Relaxed structures from a DFT study of interstitial Li at the In core of the Lomer edge dislocation in InP (F-43m)

They can include metastable forms and reference structures, such as a clean host or a free molecule. Learned potentials proposed many of the starting structures, and made any amorphous part.

The defect in the dipole's cell (In280LiP280, charge +3), relaxed in r2SCAN:
561
Lattice="20.6708 -20.9767 -2.0937 20.6722 20.9767 2.0832 0 0 16.707" pbc="T T T"
In 9.675 -1.16 -0.067
In 12.408 -1.171 -0.063
In 20.702 -18.758 -0.007
P 18.729 -17.208 -0.006
P 22.86 -17.249 -0.007
In 21.266 -12.772 -0.006
In 25.402 -12.798 -0.005
In 17.215 -12.654 -0.007
In 13.139 -12.464 -0.003
P 23.35 -11.263 -0.006
P 27.555 -11.341 -0.007
P 19.283 -11.201 -0.004
P 11.025 -11.112 -0.002
P 15.235 -11.106 -0.01
In 8.939 -6.962 -0.004
In 13.123 -6.96 -0.003
In 17.21 -6.844 -0.004
In 21.216 -6.747 -0.006
In 25.365 -6.735 -0.007
In 29.586 -6.646 -0.008
In 33.803 -6.646 -0.009
P 11.028 -5.598 -0.002
P 6.931 -5.465 0.01
P 15.116 -5.446 -0.016
P 19.133 -5.231 -0.007
P 23.242 -5.225 -0.006
P 27.418 -5.173 -0.007
P 35.971 -5.173 -0.009
P 31.695 -5.057 -0.008
In 1.552 -0.762 -0.002
In 5.697 -0.827 -0.004
In 16.351 -0.838 -0.015
In 20.493 -0.765 -0.008
In 24.695 -0.736 -0.007
In 38.694 -0.734 -0.01
In 28.972 -0.649 -0.007
In 34.417 -0.648 -0.009
P 9.115 -2.645 1.981
P 12.935 -2.647 1.99
In 8.536 2.035 2.044
In 13.515 2.042 2.047
P 20.222 -20.199 2.083
In 23.126 -15.774 2.082
In 19.005 -15.744 2.082
P 25.289 -14.314 2.081
P 21.111 -14.246 2.082
P 17.119 -14.083 2.082
In 19.306 -9.759 2.085
In 23.372 -9.761 2.082
In 27.553 -9.789 2.081
In 11.026 -9.719 2.086
In 15.239 -9.72 2.083
P 8.917 -8.356 2.081
P 13.132 -8.354 2.082
P 17.273 -8.256 2.086
P 25.454 -8.254 2.082
P 21.318 -8.221 2.083
P 29.623 -8.2 2.081
In 11.025 -4.247 2.102
In 7.02 -4.042 2.082
In 15.031 -4.047 2.071
In 18.92 -3.774 2.081
In 23.028 -3.743 2.082
In 27.268 -3.662 2.081
In 36.121 -3.662 2.079
In 31.694 -3.508 2.08
P 5.254 -2.277 2.082
P 16.794 -2.278 2.078
P 20.886 -2.22 2.081
P 25.05 -2.206 2.082
P 38.339 -2.204 2.078
P 29.367 -2.115 2.081
P 34.023 -2.115 2.08
In 4.214 2.205 2.076
In 17.834 2.201 2.071
In 22.015 2.216 2.081
In 26.106 2.247 2.082
In 37.284 2.249 2.078
In 29.919 2.755 2.081
In 33.471 2.756 2.08
P 11.023 3.234 2.076
P 6.48 3.61 2.087
P 15.572 3.615 2.088
P 19.857 3.726 2.082
P 23.988 3.766 2.083
P 27.812 4.068 2.081
P 35.578 4.069 2.08
P 31.695 4.469 2.081
In 8.948 8.03 2.085
In 13.1 8.029 2.084
In 17.317 8.179 2.084
In 21.453 8.205 2.082
In 25.499 8.315 2.082
In 29.584 8.513 2.081
P 11.024 9.618 2.086
P 15.163 9.635 2.085
P 19.369 9.715 2.084
P 23.437 9.777 2.08
P 27.48 9.86 2.082
In 25.499 14.126 2.088
In 17.352 14.241 2.085
In 21.5 14.23 2.084
P 23.584 15.746 2.083
P 19.475 15.753 2.083
In 20.701 -18.757 4.173
P 18.729 -17.206 4.172
P 22.861 -17.249 4.171
In 21.267 -12.773 4.171
In 25.403 -12.798 4.169
In 17.218 -12.659 4.173
In 13.138 -12.463 4.173
P 23.351 -11.263 4.169
P 27.556 -11.342 4.169
P 19.285 -11.203 4.172
P 11.024 -11.112 4.174
P 15.238 -11.112 4.173
In 8.921 -6.977 4.174
In 13.133 -6.973 4.173
In 17.206 -6.839 4.173
In 21.214 -6.747 4.171
In 25.364 -6.735 4.17
In 29.585 -6.646 4.169
In 33.803 -6.646 4.168
P 11.024 -5.625 4.173
P 6.941 -5.442 4.174
P 15.108 -5.436 4.173
P 19.131 -5.229 4.172
P 23.241 -5.225 4.171
P 27.417 -5.173 4.17
P 35.972 -5.173 4.168
P 31.695 -5.057 4.169
In 9.082 -1.522 4.174
In 12.971 -1.517 4.174
In 1.54 -0.767 4.176
In 5.631 -0.832 4.175
In 16.42 -0.836 4.173
In 20.507 -0.771 4.172
In 24.697 -0.736 4.171
In 38.693 -0.734 4.167
In 28.973 -0.649 4.17
In 34.417 -0.648 4.168
P 7.944 0.66 4.174
P 14.107 0.664 4.173
P 3.722 0.775 4.176
P 18.327 0.774 4.172
P 22.495 0.776 4.171
P 26.705 0.829 4.171
P 36.685 0.831 4.167
P 30.579 1.376 4.169
P 32.811 1.377 4.169
In 11.023 4.838 4.174
In 6.667 5.116 4.175
In 15.385 5.121 4.173
In 19.593 5.2 4.171
In 23.711 5.228 4.171
In 27.696 5.498 4.169
In 35.695 5.5 4.168
In 31.696 5.818 4.169
P 8.924 6.457 4.174
P 13.123 6.457 4.173
P 17.433 6.667 4.172
P 21.607 6.729 4.17
P 25.597 6.889 4.17
P 29.59 7.128 4.169
P 33.801 7.129 4.168
In 11.024 11.182 4.174
In 15.165 11.187 4.173
In 19.346 11.215 4.173
In 23.41 11.214 4.173
In 27.483 11.255 4.168
P 17.265 12.723 4.173
P 25.444 12.715 4.175
P 13.096 12.777 4.174
P 21.4 12.755 4.172
In 19.69 17.236 4.172
In 23.798 17.205 4.17
P 21.832 18.759 4.169
In 11.025 -4.248 6.244
P 20.225 -20.202 6.26
In 23.124 -15.775 6.261
In 19.004 -15.744 6.261
P 25.284 -14.309 6.256
P 21.11 -14.246 6.26
P 17.119 -14.083 6.263
In 19.306 -9.759 6.259
In 23.372 -9.761 6.258
In 27.553 -9.789 6.258
In 11.026 -9.719 6.261
In 15.239 -9.72 6.263
P 8.917 -8.356 6.267
P 13.132 -8.354 6.265
P 17.273 -8.256 6.26
P 25.454 -8.254 6.258
P 21.318 -8.222 6.259
P 29.623 -8.2 6.257
In 7.019 -4.043 6.265
In 15.031 -4.047 6.276
In 18.92 -3.774 6.263
In 23.028 -3.743 6.26
In 27.268 -3.662 6.258
In 36.121 -3.662 6.256
In 31.694 -3.508 6.257
P 5.253 -2.277 6.268
P 16.794 -2.278 6.267
P 20.886 -2.219 6.262
P 25.05 -2.206 6.259
P 38.339 -2.205 6.255
P 29.367 -2.115 6.258
P 34.023 -2.115 6.256
In 8.536 2.035 6.305
In 13.515 2.042 6.3
In 4.214 2.205 6.275
In 17.834 2.202 6.273
In 22.015 2.216 6.262
In 26.106 2.248 6.259
In 37.285 2.25 6.256
In 29.919 2.755 6.257
In 33.471 2.756 6.257
P 11.023 3.234 6.271
P 6.48 3.61 6.262
P 15.572 3.615 6.258
P 19.858 3.727 6.261
P 23.988 3.766 6.259
P 27.812 4.069 6.258
P 35.578 4.07 6.256
P 31.695 4.47 6.257
In 8.948 8.03 6.264
In 13.099 8.029 6.263
In 17.316 8.178 6.261
In 21.45 8.2 6.26
In 25.501 8.317 6.258
In 29.583 8.513 6.257
P 11.024 9.618 6.263
P 15.163 9.635 6.261
P 19.368 9.713 6.26
P 23.433 9.771 6.258
P 27.482 9.864 6.258
In 25.512 14.137 6.258
In 17.353 14.241 6.261
In 21.503 14.23 6.26
P 23.588 15.748 6.259
P 19.478 15.752 6.26
P 9.115 -2.646 6.366
P 12.934 -2.647 6.359
In 20.7 -18.758 8.349
P 22.858 -17.252 8.348
P 18.727 -17.208 8.349
In 21.265 -12.771 8.348
In 25.401 -12.797 8.346
In 13.138 -12.463 8.35
P 23.349 -11.262 8.346
P 27.554 -11.341 8.346
P 19.282 -11.201 8.349
P 11.025 -11.112 8.349
In 17.21 -6.844 8.35
In 21.216 -6.747 8.348
In 25.365 -6.735 8.347
In 29.585 -6.646 8.346
In 33.803 -6.646 8.345
P 11.028 -5.598 8.349
P 6.93 -5.466 8.337
P 23.242 -5.225 8.348
P 27.418 -5.173 8.346
P 35.971 -5.173 8.345
P 31.695 -5.057 8.346
In 24.694 -0.736 8.348
In 38.694 -0.734 8.344
In 28.972 -0.649 8.346
In 34.418 -0.648 8.345
P 22.491 0.772 8.348
P 26.704 0.829 8.347
P 36.686 0.831 8.343
P 30.579 1.376 8.345
P 32.811 1.377 8.345
In 23.712 5.228 8.348
In 27.697 5.498 8.346
In 35.695 5.5 8.345
In 31.696 5.819 8.345
P 17.435 6.667 8.348
P 21.609 6.73 8.35
P 25.598 6.889 8.346
P 29.59 7.128 8.346
P 33.801 7.129 8.345
In 15.165 11.187 8.35
In 19.346 11.215 8.348
In 23.41 11.214 8.345
In 27.483 11.255 8.347
P 17.265 12.723 8.349
P 25.444 12.715 8.341
P 21.4 12.755 8.347
In 19.69 17.235 8.349
In 23.798 17.205 8.348
P 21.832 18.759 8.35
In 17.215 -12.654 8.352
P 15.234 -11.106 8.356
In 8.939 -6.962 8.353
In 13.123 -6.96 8.35
P 15.115 -5.446 8.363
P 19.133 -5.231 8.35
In 9.674 -1.161 8.414
In 12.407 -1.17 8.412
In 1.552 -0.762 8.354
In 5.696 -0.828 8.354
In 16.351 -0.838 8.36
In 20.493 -0.765 8.351
P 7.924 0.621 8.37
P 14.13 0.633 8.36
P 18.303 0.748 8.35
P 3.742 0.752 8.353
In 11.024 4.842 8.365
In 6.66 5.121 8.351
In 15.388 5.118 8.351
In 19.595 5.201 8.351
P 8.921 6.458 8.352
P 13.126 6.458 8.352
In 11.024 11.182 8.351
P 13.096 12.777 8.35
P 20.227 -20.204 10.437
In 23.123 -15.775 10.436
In 19.004 -15.745 10.437
P 25.28 -14.306 10.435
P 21.109 -14.246 10.436
P 17.118 -14.084 10.439
In 19.303 -9.758 10.438
In 23.371 -9.761 10.436
In 27.552 -9.789 10.435
In 11.03 -9.723 10.439
In 15.229 -9.708 10.443
P 8.917 -8.364 10.431
P 13.121 -8.338 10.447
P 17.272 -8.256 10.44
P 25.453 -8.254 10.435
P 21.317 -8.222 10.437
P 29.623 -8.2 10.434
In 11.075 -4.153 10.387
In 6.994 -4.01 10.376
In 15.018 -4.015 10.442
In 18.922 -3.77 10.438
In 23.029 -3.741 10.437
In 27.268 -3.662 10.435
In 36.12 -3.662 10.433
In 31.694 -3.508 10.434
P 12.989 -2.585 10.446
P 5.227 -2.263 10.439
P 16.808 -2.275 10.441
P 20.891 -2.219 10.437
P 25.052 -2.206 10.436
P 38.336 -2.204 10.432
P 29.367 -2.115 10.435
P 34.022 -2.115 10.433
In 8.511 2.053 10.447
In 4.207 2.197 10.444
In 17.841 2.194 10.44
In 22.017 2.215 10.437
In 26.106 2.247 10.436
In 37.284 2.249 10.432
In 29.919 2.755 10.434
In 33.471 2.756 10.434
P 11.024 3.225 10.442
P 6.459 3.625 10.439
P 15.588 3.622 10.439
P 19.861 3.724 10.437
P 23.99 3.766 10.436
P 27.812 4.068 10.434
P 35.578 4.07 10.433
P 31.695 4.469 10.434
In 8.946 8.03 10.441
In 13.101 8.029 10.441
In 17.318 8.178 10.437
In 21.454 8.205 10.438
In 25.499 8.315 10.435
In 29.584 8.513 10.434
P 11.024 9.617 10.439
P 15.164 9.636 10.438
P 19.37 9.715 10.437
P 23.437 9.778 10.437
P 27.48 9.86 10.434
In 25.499 14.126 10.429
In 17.352 14.241 10.437
In 21.499 14.229 10.435
P 23.584 15.746 10.435
P 19.475 15.752 10.437
P 9.079 -2.609 10.469
In 13.542 2.038 10.45
In 20.7 -18.759 12.524
P 22.858 -17.252 12.524
P 18.727 -17.208 12.525
In 21.265 -12.772 12.524
In 25.401 -12.797 12.525
In 17.216 -12.655 12.526
In 13.138 -12.465 12.527
P 23.349 -11.262 12.525
P 27.554 -11.341 12.523
P 19.283 -11.202 12.526
P 11.023 -11.114 12.527
P 15.235 -11.109 12.526
In 8.938 -7.007 12.528
In 13.115 -6.934 12.527
In 17.2 -6.838 12.526
In 21.212 -6.746 12.525
In 25.364 -6.735 12.524
In 29.586 -6.646 12.523
In 33.804 -6.646 12.522
P 11.006 -5.553 12.527
P 6.95 -5.421 12.527
P 15.112 -5.433 12.527
P 19.13 -5.231 12.525
P 23.241 -5.226 12.524
P 27.417 -5.173 12.523
P 35.973 -5.173 12.521
P 31.695 -5.057 12.522
Li 9.031 -3.989 12.527
In 12.427 -1.222 12.529
In 9.692 -1.111 12.527
In 1.555 -0.762 12.53
In 5.71 -0.833 12.528
In 16.346 -0.833 12.526
In 20.492 -0.765 12.525
In 24.695 -0.736 12.524
In 38.695 -0.734 12.52
In 28.972 -0.649 12.523
In 34.417 -0.648 12.521
P 7.918 0.642 12.528
P 14.121 0.625 12.527
P 3.748 0.744 12.529
P 18.305 0.748 12.525
P 22.492 0.771 12.524
P 26.705 0.829 12.524
P 36.686 0.83 12.521
P 30.579 1.375 12.522
P 32.811 1.377 12.522
In 11.023 4.835 12.527
In 6.657 5.125 12.528
In 15.391 5.122 12.526
In 19.595 5.199 12.525
In 23.712 5.228 12.525
In 27.696 5.498 12.523
In 35.694 5.499 12.522
In 31.695 5.818 12.522
P 8.921 6.457 12.528
P 13.126 6.456 12.527
P 17.438 6.67 12.526
P 21.609 6.73 12.525
P 25.598 6.889 12.523
P 29.589 7.128 12.522
P 33.8 7.128 12.521
In 11.024 11.182 12.527
In 15.167 11.187 12.527
In 19.347 11.215 12.526
In 23.415 11.22 12.527
In 27.481 11.25 12.522
P 17.266 12.723 12.526
P 25.452 12.723 12.526
P 13.096 12.776 12.527
P 21.402 12.756 12.525
In 19.686 17.237 12.525
In 23.788 17.208 12.521
P 21.824 18.761 12.525
P 20.226 -20.202 14.613
In 23.123 -15.775 14.611
In 19.005 -15.745 14.613
P 25.284 -14.309 14.614
P 21.11 -14.246 14.613
P 17.119 -14.084 14.614
In 19.304 -9.759 14.614
In 23.371 -9.761 14.613
In 27.552 -9.789 14.612
In 11.03 -9.724 14.616
In 15.229 -9.708 14.61
P 8.918 -8.364 14.624
P 13.121 -8.338 14.607
P 17.272 -8.256 14.613
P 25.453 -8.254 14.612
P 21.317 -8.222 14.613
P 29.623 -8.2 14.611
In 15.018 -4.016 14.612
In 18.922 -3.77 14.612
In 23.029 -3.741 14.612
In 27.268 -3.662 14.611
In 36.12 -3.662 14.609
In 31.694 -3.508 14.61
P 9.079 -2.609 14.585
P 12.989 -2.586 14.61
P 5.226 -2.263 14.618
P 16.808 -2.275 14.611
P 20.891 -2.219 14.613
P 25.052 -2.206 14.612
P 38.336 -2.204 14.609
P 29.367 -2.115 14.611
P 34.022 -2.115 14.61
In 13.543 2.038 14.604
In 8.511 2.054 14.608
In 4.207 2.197 14.614
In 17.841 2.195 14.611
In 22.017 2.215 14.612
In 26.107 2.247 14.612
In 37.284 2.249 14.609
In 29.919 2.755 14.611
In 33.471 2.756 14.611
P 11.024 3.225 14.613
P 6.458 3.625 14.618
P 15.588 3.622 14.614
P 19.861 3.725 14.614
P 23.99 3.766 14.613
P 27.812 4.068 14.611
P 35.578 4.069 14.61
P 31.695 4.469 14.611
In 8.946 8.03 14.615
In 13.101 8.029 14.614
In 17.318 8.179 14.615
In 21.453 8.203 14.613
In 25.5 8.314 14.612
In 29.583 8.511 14.611
P 11.024 9.617 14.616
P 15.164 9.636 14.615
P 19.37 9.714 14.615
P 23.436 9.775 14.612
P 27.481 9.861 14.611
In 25.513 14.139 14.612
In 17.355 14.241 14.615
In 21.506 14.231 14.613
P 19.48 15.752 14.614
P 23.592 15.75 14.612
In 11.074 -4.154 14.666
In 6.994 -4.009 14.678
P 7.925 0.621 16.685
P 14.13 0.633 16.694
P 18.303 0.748 16.7
P 3.742 0.752 16.706
P 22.491 0.772 16.701
P 26.704 0.828 16.701
P 36.686 0.83 16.697
P 30.579 1.376 16.699
P 32.811 1.376 16.699
In 11.024 4.842 16.69
In 6.66 5.121 16.706
In 15.388 5.118 16.703
In 19.595 5.201 16.7
In 23.712 5.228 16.701
In 27.696 5.498 16.7
In 35.694 5.5 16.698
In 31.695 5.817 16.699
P 8.922 6.458 16.703
P 13.127 6.458 16.703
P 17.435 6.667 16.704
P 21.609 6.73 16.701
P 25.598 6.889 16.7
P 29.589 7.127 16.7
P 33.8 7.128 16.699
In 11.024 11.182 16.704
In 15.166 11.187 16.703
In 19.348 11.216 16.702
In 23.415 11.22 16.698
In 27.481 11.25 16.701
P 17.266 12.723 16.703
P 25.452 12.723 16.698
P 13.096 12.777 16.704
P 21.402 12.757 16.702
In 19.686 17.237 16.702
In 23.788 17.208 16.703
P 21.824 18.761 16.701
